Relaxed point defects in NaSbGe3Te5 (Cm)

Each is one defect in a periodic cell, named by the atoms that it adds and removes. Nearby atoms may have rearranged, and its site needn't be the most stable one. Unless it was free, the lattice is the bulk crystal's, which may come from another functional.

Te in place of one Ge atom (Ge14Na5Sb5Te26, charge +2), loosely relaxed in r2SCAN+rVV10:
50
Lattice="-5.5968 0 9.2745 -7.2642 10.6 -0.0338 -7.2642 -10.6 -0.0338" pbc="T T T"
Te -9.307 -4.227 0.735
Te -9.286 -0.008 0.737
Te -9.309 4.208 0.735
Te -2.023 -2.145 0.767
Te -2.024 2.131 0.767
Sb -11.245 -6.374 1.796
Sb -11.249 -2.147 1.76
Sb -11.249 2.124 1.765
Sb -11.242 6.352 1.795
Sb -3.974 -0.011 1.912
Te -6.045 -6.357 2.702
Te -6.031 -2.116 2.728
Te -13.334 -0.005 2.672
Te -6.032 2.111 2.726
Te -6.047 6.345 2.701
Ge -15.333 2.132 3.715
Ge -8.07 8.441 3.743
Ge -7.985 -4.314 3.805
Ge -8.018 -0.013 3.781
Ge -7.984 4.285 3.801
Te -9.896 -6.358 4.437
Te -9.876 -2.162 4.429
Te -17.171 -0.003 4.427
Te -9.886 2.148 4.427
Te -9.897 6.354 4.435
Ge -12.156 -4.29 5.358
Ge -4.959 -2.127 5.402
Te -12.116 -0.023 5.426
Ge -4.952 2.098 5.411
Ge -12.16 4.262 5.363
Te -13.928 -6.369 6.228
Te -6.666 -0.004 6.246
Te -13.93 6.362 6.233
Te -14.011 -2.267 6.272
Te -14.019 2.259 6.271
Ge -16.109 -4.231 7.513
Ge -8.815 -2.178 7.497
Ge -16.077 -0.017 7.507
Ge -8.812 2.141 7.502
Ge -16.115 4.204 7.513
Te -10.64 -0.012 8.032
Te -10.615 -4.26 8.056
Te -17.883 -2.111 8.075
Te -17.883 2.091 8.069
Te -10.613 4.246 8.056
Na -12.749 -6.362 9.107
Na -12.724 -2.135 9.129
Na -5.525 -0.011 9.102
Na -12.726 2.106 9.125
Na -12.753 6.341 9.109

Te in place of one Ge atom (Ge14Na5Sb5Te26, charge -2), relaxed in r2SCAN+rVV10:
50
Lattice="-5.5968 0 9.2745 -7.2642 10.6 -0.0338 -7.2642 -10.6 -0.0338" pbc="T T T"
Te -9.316 -0.15 0.353
Te -9.147 -4.172 0.716
Te -9.3 4.219 0.741
Te -9.209 8.402 0.712
Te -9.107 -8.519 0.95
Sb -10.98 1.922 1.57
Sb -3.955 0.008 1.738
Sb -11.128 -6.469 1.814
Sb -11.304 -2.262 1.831
Sb -4.051 -4.182 1.888
Te -5.829 2.141 2.61
Te -6.031 -2.062 2.697
Te -13.252 -0.012 2.695
Te -13.239 4.173 2.724
Te -6.007 6.249 2.715
Te -8.979 0.864 3.337
Ge -15.292 -2.139 3.673
Ge -15.355 2.076 3.7
Ge -8.147 -4.321 3.793
Ge -8.254 4.217 4.021
Te -17.158 -0.044 4.394
Te -10.067 -2.337 4.491
Te -9.923 6.457 4.489
Te -9.884 -6.42 4.594
Te -10.149 2.529 5.193
Ge -11.993 -4.226 5.339
Ge -12.264 -0.017 5.345
Ge -5.036 -2.033 5.427
Ge -4.958 2.063 5.44
Ge -12.418 4.301 5.35
Te -13.912 -2.123 6.187
Te -13.922 -6.416 6.287
Te -6.78 -4.152 6.297
Te -6.695 0.023 6.295
Te -13.953 2.11 6.285
Ge -16.181 -0.066 7.167
Ge -16.059 4.201 7.432
Ge -8.789 -2.123 7.519
Ge -8.607 2.151 7.527
Ge -16.036 -4.263 7.553
Te -17.901 -2.174 8.022
Te -17.874 2.086 7.95
Te -10.599 -4.294 8.095
Te -10.521 0.035 8.139
Te -10.482 4.217 8.294
Na -12.61 -2.138 9.032
Na -19.965 -0.041 9.03
Na -12.704 -6.39 9.129
Na -12.78 2.102 9.138
Na -12.714 6.279 9.079

Te in place of one Ge atom (Ge14Na5Sb5Te26, charge -4), relaxed in r2SCAN+rVV10:
50
Lattice="-5.5968 0 9.2745 -7.2642 10.6 -0.0338 -7.2642 -10.6 -0.0338" pbc="T T T"
Te -9.309 -0.12 0.02
Te -9.144 -4.144 0.708
Te -9.245 4.188 0.725
Te -2.047 -2.128 0.757
Te -1.966 2.116 0.842
Sb -3.951 0.048 1.734
Sb -11.233 -2.169 1.759
Sb -11.201 -6.443 1.851
Sb -10.703 1.74 1.877
Sb -11.256 6.434 1.873
Te -5.92 2.212 2.646
Te -13.238 -4.218 2.682
Te -5.957 -2.116 2.745
Te -13.21 0.001 2.665
Te -13.303 4.266 2.785
Te -8.643 0.268 3.032
Ge -15.201 -2.11 3.679
Ge -15.279 2.114 3.719
Ge -8.002 -4.364 3.826
Ge -8.166 4.269 4.005
Te -2.696 0.007 4.388
Te -9.877 -6.406 4.555
Te -9.867 6.467 4.553
Te -10.187 -2.31 4.678
Te -10.214 2.484 4.887
Ge -11.985 -4.21 5.446
Ge -12.064 -0.099 5.424
Ge -12.223 4.244 5.408
Ge -5.106 -2.034 5.496
Ge -4.951 2.067 5.554
Te -13.935 -2.132 6.207
Te -13.955 2.138 6.243
Te -6.858 -4.077 6.371
Te -6.73 0.044 6.378
Te -6.78 4.147 6.398
Ge -16.367 -0.065 7.072
Ge -8.864 -2.146 7.365
Ge -8.809 2.184 7.406
Ge -15.997 -4.265 7.512
Ge -16.035 4.143 7.48
Te -10.67 0.047 7.998
Te -17.926 2.079 8.006
Te -17.914 -2.162 8.092
Te -10.637 -4.317 8.151
Te -10.576 4.312 8.248
Na -12.604 -2.126 9.1
Na -19.994 -0.02 9.101
Na -12.741 2.094 9.121
Na -12.779 6.341 9.136
Na -12.706 -6.398 9.195

Te in place of one Ge atom (Ge14Na5Sb5Te26, charge +1, atomic moments summing to 0.6 μB), loosely relaxed in r2SCAN+rVV10:
50
Lattice="-5.5968 0 9.2745 -7.2642 10.6 -0.0338 -7.2642 -10.6 -0.0338" pbc="T T T"
Te -9.31 -4.228 0.737
Te -9.309 4.211 0.737
Te -2.01 -2.15 0.779
Te -9.307 -0.011 0.764
Te -2.009 2.137 0.781
Sb -11.297 -2.094 1.726
Sb -11.295 2.069 1.728
Sb -11.253 -6.357 1.807
Sb -3.957 -0.012 1.827
Sb -11.252 6.337 1.805
Te -13.399 -0.006 2.496
Te -6.055 -6.347 2.715
Te -6.033 -2.108 2.714
Te -6.03 2.099 2.714
Te -6.063 6.334 2.718
Ge -15.333 -2.1 3.75
Ge -8.068 -0.012 3.731
Ge -7.992 -4.304 3.793
Ge -15.333 2.074 3.752
Ge -7.989 4.275 3.792
Te -9.886 -6.366 4.441
Te -9.918 -2.131 4.435
Te -9.925 2.117 4.438
Te -9.887 6.36 4.441
Te -17.13 -0.002 4.546
Ge -12.145 -4.3 5.357
Ge -4.946 -2.104 5.379
Ge -4.941 2.074 5.382
Ge -12.148 4.269 5.359
Te -12.063 -0.016 5.507
Te -13.918 -6.385 6.229
Te -6.686 -0.004 6.214
Te -13.921 6.376 6.231
Te -13.952 -2.219 6.268
Te -13.956 2.215 6.267
Ge -16.103 -0.017 7.404
Ge -16.086 -4.253 7.5
Ge -8.807 -2.161 7.53
Ge -8.807 2.132 7.534
Ge -16.092 4.22 7.503
Te -10.608 -4.262 8.069
Te -17.877 -2.125 8.052
Te -17.878 2.101 8.054
Te -10.608 4.247 8.069
Te -10.579 -0.011 8.294
Na -5.553 -0.014 9.022
Na -12.747 -6.35 9.109
Na -12.75 -2.143 9.13
Na -12.747 2.118 9.127
Na -12.753 6.332 9.114

Te in place of one Ge atom (Ge14Na5Sb5Te26, charge -1, atomic moments summing to 0.6 μB), relaxed in r2SCAN+rVV10:
50
Lattice="-5.5968 0 9.2745 -7.2642 10.6 -0.0338 -7.2642 -10.6 -0.0338" pbc="T T T"
Te -9.314 -0.146 0.313
Te -9.168 -4.215 0.749
Te -1.972 -2.163 0.777
Te -9.26 4.2 0.788
Te -9.156 -8.514 0.957
Sb -10.976 1.885 1.583
Sb -11.172 -6.46 1.812
Sb -11.304 -2.234 1.785
Sb -3.99 -0.01 1.751
Sb -4.051 -4.217 1.886
Te -6.037 -2.101 2.705
Te -13.233 -0.017 2.681
Te -5.92 2.147 2.658
Te -13.242 4.161 2.726
Te -6.009 6.301 2.713
Te -8.94 0.659 3.388
Ge -8.132 -8.513 3.716
Ge -15.322 -2.119 3.667
Ge -8.115 -4.33 3.778
Ge -8.13 4.341 3.948
Te -9.924 10.563 4.414
Te -10.044 -2.314 4.48
Te -9.892 6.454 4.502
Te -9.87 -6.416 4.594
Te -10.046 2.55 5.061
Ge -12.253 0.005 5.346
Ge -12.094 -4.181 5.354
Ge -5.045 -2.047 5.426
Ge -4.974 2.07 5.427
Ge -12.409 4.249 5.35
Te -13.914 -2.083 6.199
Te -13.894 -6.379 6.282
Te -6.749 -4.188 6.291
Te -6.671 0.019 6.316
Te -13.948 2.099 6.282
Ge -16.212 -0.056 7.163
Ge -8.776 -2.112 7.512
Ge -8.672 2.135 7.513
Ge -16.036 4.217 7.462
Ge -16.028 -4.261 7.557
Te -17.898 -2.179 8.038
Te -17.845 2.096 8.013
Te -10.572 -4.28 8.104
Te -10.522 0.029 8.105
Te -10.49 4.227 8.282
Na -12.698 -6.394 9.139
Na -12.622 -2.17 9.052
Na -19.984 -0.024 9.053
Na -12.75 2.096 9.115
Na -12.747 6.292 9.087

Te in place of one Sb atom (Ge15Na5Sb4Te26, charge -1), relaxed in r2SCAN+rVV10:
50
Lattice="-5.5968 0 9.2745 -7.2642 10.6 -0.0338 -7.2642 -10.6 -0.0338" pbc="T T T"
Te -9.257 -4.26 0.734
Te -2.147 -2.05 0.741
Te -2.148 2.052 0.744
Te -9.254 4.263 0.733
Te -9.243 -0.001 0.941
Sb -11.302 -2.071 1.737
Sb -11.299 2.067 1.738
Sb -4.02 -4.236 1.803
Te -4.042 -0.002 1.8
Sb -4.02 4.232 1.802
Te -13.315 0.006 2.538
Te -6.066 -6.367 2.715
Te -6.07 6.378 2.713
Te -6.022 -2.092 2.764
Te -6.019 2.103 2.769
Ge -8.208 -0.001 3.634
Ge -8.101 -4.268 3.79
Ge -15.337 -2.056 3.837
Ge -15.339 2.051 3.843
Ge -8.102 4.262 3.796
Te -9.891 -6.375 4.47
Te -9.94 -2.121 4.47
Te -9.942 2.138 4.477
Te -9.89 6.395 4.471
Te -17.109 0.009 4.787
Ge -12.227 -4.267 5.325
Ge -12.223 4.253 5.326
Ge -4.996 -2.083 5.436
Ge -12.055 -0.008 5.405
Ge -4.993 2.069 5.442
Te -13.95 -6.368 6.232
Te -13.878 -2.121 6.238
Te -13.875 2.13 6.242
Te -6.686 -4.222 6.262
Te -6.697 0.004 6.325
Ge -16.087 -0.004 7.319
Ge -8.908 -2.092 7.392
Ge -8.907 2.075 7.39
Ge -16.061 -4.264 7.489
Ge -16.058 4.252 7.488
Te -10.744 -0.001 7.855
Te -10.635 -4.254 8.118
Te -17.83 -2.12 8.075
Te -17.828 2.122 8.08
Te -10.635 4.253 8.118
Na -12.78 -6.42 9.107
Na -12.748 -2.094 9.148
Na -5.507 -0.002 9.097
Na -12.779 6.417 9.102
Na -12.746 2.089 9.153

One Na vacancy (Ge30Na9Sb10Te50, charge -1), relaxed in r2SCAN+rVV10:
99
Lattice="1.6674 10.6 9.3083 -1.6674 10.6 -9.3083 -14.5283 0 -0.0676" pbc="T T T"
Te -10.936 10.599 -8.513
Sb -12.927 8.497 -7.517
Sb -5.61 10.599 -7.453
Te -14.928 10.6 -6.691
Te -7.588 8.479 -6.602
Te -7.587 12.723 -6.603
Ge -9.853 6.363 -5.599
Ge -2.579 8.487 -5.55
Ge -9.856 10.6 -5.599
Ge -9.852 14.837 -5.599
Ge -2.58 12.714 -5.55
Te -4.264 6.366 -4.716
Te -11.549 8.483 -4.749
Te -4.269 10.6 -4.712
Te -11.548 12.717 -4.749
Te -4.264 14.836 -4.716
Ge -13.983 10.6 -4.034
Ge -13.959 6.359 -3.93
Ge -6.695 8.476 -3.905
Ge -6.695 12.727 -3.905
Ge -13.959 14.842 -3.931
Te -1.113 4.233 -3.062
Te -8.379 6.371 -3.109
Te -1.112 8.482 -3.076
Te -8.383 10.602 -3.103
Te -1.111 12.718 -3.076
Te -8.38 14.83 -3.108
Te -1.112 16.967 -3.062
Ge -3.281 2.102 -1.77
Ge -10.607 4.158 -1.802
Ge -3.288 6.363 -1.783
Ge -10.563 8.468 -1.824
Ge -10.562 12.732 -1.823
Ge -3.289 14.835 -1.783
Ge -10.608 17.043 -1.802
Ge -3.279 19.097 -1.771
Ge -3.276 10.6 -1.733
Te -12.35 2.091 -1.162
Te -5.005 4.233 -1.152
Te -12.292 6.352 -1.185
Te -12.273 10.6 -1.19
Te -12.292 14.849 -1.186
Te -5.003 16.966 -1.151
Te -12.352 19.11 -1.162
Te -5.02 8.474 -1.143
Te -5.022 12.725 -1.142
Na -7.201 2.118 -0.164
Na -14.464 4.226 -0.197
Na -7.199 6.342 -0.168
Na -14.45 8.494 -0.195
Na -7.194 10.594 -0.164
Na -14.45 12.707 -0.195
Na -7.199 14.858 -0.166
Na -14.463 16.974 -0.194
Na -7.199 19.072 -0.163
Te -1.941 2.068 0.829
Te -9.263 4.225 0.804
Te -1.971 6.36 0.834
Te -9.241 8.473 0.799
Te -1.988 10.6 0.838
Te -9.239 12.725 0.799
Te -1.971 14.841 0.835
Te -9.263 16.973 0.804
Te -1.942 19.134 0.829
Sb -11.258 2.101 1.79
Sb -3.862 4.15 1.783
Sb -11.216 6.357 1.806
Sb -11.206 10.599 1.798
Sb -11.216 14.842 1.807
Sb -3.863 17.049 1.785
Sb -3.954 8.471 1.86
Sb -3.955 12.729 1.86
Te -13.2 4.241 2.683
Te -5.932 6.354 2.714
Te -13.189 8.486 2.69
Te -5.932 10.6 2.724
Te -13.189 12.713 2.691
Te -5.934 14.849 2.713
Te -13.2 16.959 2.685
Ge -8.158 8.461 3.702
Ge -8.159 12.737 3.703
Ge -0.912 6.362 3.76
Ge -0.853 10.599 3.836
Ge -0.912 14.838 3.76
Te -9.867 6.355 4.559
Te -2.593 8.478 4.612
Te -9.863 10.6 4.555
Te -2.593 12.722 4.611
Te -9.868 14.845 4.56
Ge -5.04 6.35 5.381
Ge -12.29 8.501 5.394
Ge -5.04 10.601 5.425
Ge -12.291 12.699 5.395
Ge -5.041 14.85 5.38
Te -6.72 8.474 6.214
Te -6.72 12.726 6.214
Te 0.553 10.6 6.297
Ge -8.948 10.599 7.484
Te -3.355 10.599 8.165
